Relaxed structures: Pm-3m ScRh3(110) on F-43m GaP(110)

1 cell of ScRh3(110) on 1 of GaP(110), with [001] along [1-10]; the film is strained by −1.2% and −1.2% in the plane and +1.1% along its normal. The learned potential PET-MAD placed the film on the substrate, for up to three pairs of terminations. DFT then relaxed up to 6 Å on each side of the interface, with the rest of the substrate held and the rest of the film rigid, and the same atoms of each slab alone.

The interface (10 Ga, 10 P, 15 Rh and 5 Sc atoms), relaxed in r2SCAN+rVV10:
40
Lattice="3.8427 0 0 0 5.4344 0 0 0 44.8" pbc="T T F"
P 3.837 1.202 6.614
Ga 1.916 2.338 7.213
Ga 3.842 0.001 8.663
P 1.919 4.078 8.749
P 3.842 1.336 10.64
Ga 1.922 2.704 10.678
Ga 0 0 12.576
P 1.921 4.076 12.576
P 0 1.359 14.497
Ga 1.921 2.717 14.497
Ga 0 0 16.419
P 1.921 4.076 16.419
P 0 1.359 18.34
Ga 1.921 2.717 18.34
P 1.919 4.105 20.231
Ga 3.84 0.011 20.284
Ga 1.918 2.686 22.062
P 3.839 1.337 22.234
P 1.915 3.651 24.224
Ga 3.831 0.896 24.626
Rh 1.909 2.237 25.844
Rh 1.909 5.11 25.789
Rh 3.83 0.966 27.208
Sc 3.83 3.684 27.219
Rh 1.908 2.339 28.63
Rh 1.908 5.032 28.619
Sc 3.829 0.966 29.967
Rh 3.83 3.686 30.001
Rh 1.908 2.327 31.376
Rh 1.908 5.042 31.376
Rh 3.83 0.967 32.767
Sc 3.829 3.685 32.768
Rh 1.908 2.329 34.146
Rh 1.908 5.036 34.146
Sc 3.83 0.969 35.501
Rh 3.832 3.684 35.572
Rh 1.91 2.312 36.927
Rh 1.911 5.053 36.927
Rh 3.834 0.965 38.197
Sc 3.834 3.686 38.227

The strained slab of Pm-3m ScRh3(110) alone (15 Rh and 5 Sc atoms), relaxed in r2SCAN+rVV10:
20
Lattice="3.8427 0 0 0 5.4344 0 0 0 25.6" pbc="T T F"
Rh 1.902 2.329 6.669
Rh 1.901 5.082 6.668
Rh 3.823 0.989 7.885
Sc 3.823 3.706 7.936
Rh 1.901 2.361 9.318
Rh 1.901 5.05 9.318
Sc 3.823 0.989 10.673
Rh 3.823 3.706 10.715
Rh 1.901 2.348 12.075
Rh 1.901 5.063 12.075
Rh 3.823 0.988 13.466
Sc 3.822 3.706 13.467
Rh 1.901 2.35 14.845
Rh 1.901 5.057 14.845
Sc 3.823 0.99 16.2
Rh 3.825 3.705 16.271
Rh 1.903 2.333 17.626
Rh 1.904 5.074 17.626
Rh 3.827 0.986 18.896
Sc 3.827 3.707 18.926

The interface (10 Ga, 10 P, 15 Rh and 5 Sc atoms), relaxed in r2SCAN+rVV10:
40
Lattice="3.8427 0 0 0 5.4344 0 0 0 44.8" pbc="T T F"
P 3.837 1.202 6.578
Ga 1.916 2.338 7.178
Ga 3.842 0.001 8.627
P 1.919 4.078 8.713
P 3.842 1.336 10.605
Ga 1.922 2.704 10.642
Ga 0 0 12.541
P 1.921 4.076 12.541
P 0 1.359 14.462
Ga 1.921 2.717 14.462
Ga 0 0 16.384
P 1.921 4.076 16.384
P 0 1.359 18.305
Ga 1.921 2.717 18.305
P 1.918 4.087 20.2
Ga 3.839 0.005 20.251
Ga 1.915 2.672 22.054
P 3.836 1.346 22.203
P 1.911 4.063 23.927
Ga 3.831 0.078 24.231
Rh 1.906 5.218 25.935
Sc 1.904 2.417 26.017
Rh 3.826 1.09 27.331
Rh 3.826 3.841 27.321
Rh 1.905 2.461 28.704
Sc 1.904 5.174 28.719
Rh 3.825 1.086 30.089
Rh 3.826 3.816 30.091
Sc 1.904 2.444 31.474
Rh 1.904 5.161 31.473
Rh 3.826 1.084 32.864
Rh 3.825 3.804 32.864
Rh 1.905 2.446 34.231
Sc 1.905 5.167 34.25
Rh 3.827 1.099 35.622
Rh 3.828 3.792 35.623
Sc 1.906 2.448 37
Rh 1.905 5.163 37.047
Rh 3.828 1.055 38.264
Rh 3.825 3.831 38.263

The strained slab of Pm-3m ScRh3(110) alone (15 Rh and 5 Sc atoms), relaxed in r2SCAN+rVV10:
20
Lattice="3.8427 0 0 0 5.4344 0 0 0 25.6" pbc="T T F"
Sc 1.895 2.442 6.693
Rh 1.895 5.159 6.693
Rh 3.816 1.07 7.959
Rh 3.816 3.813 7.96
Rh 1.895 2.441 9.337
Sc 1.895 5.159 9.381
Rh 3.816 1.088 10.76
Rh 3.816 3.795 10.76
Sc 1.894 2.442 12.136
Rh 1.894 5.159 12.136
Rh 3.816 1.082 13.527
Rh 3.815 3.801 13.527
Rh 1.895 2.444 14.893
Sc 1.895 5.164 14.912
Rh 3.817 1.097 16.285
Rh 3.818 3.79 16.285
Sc 1.896 2.446 17.662
Rh 1.895 5.161 17.71
Rh 3.818 1.052 18.926
Rh 3.815 3.828 18.926
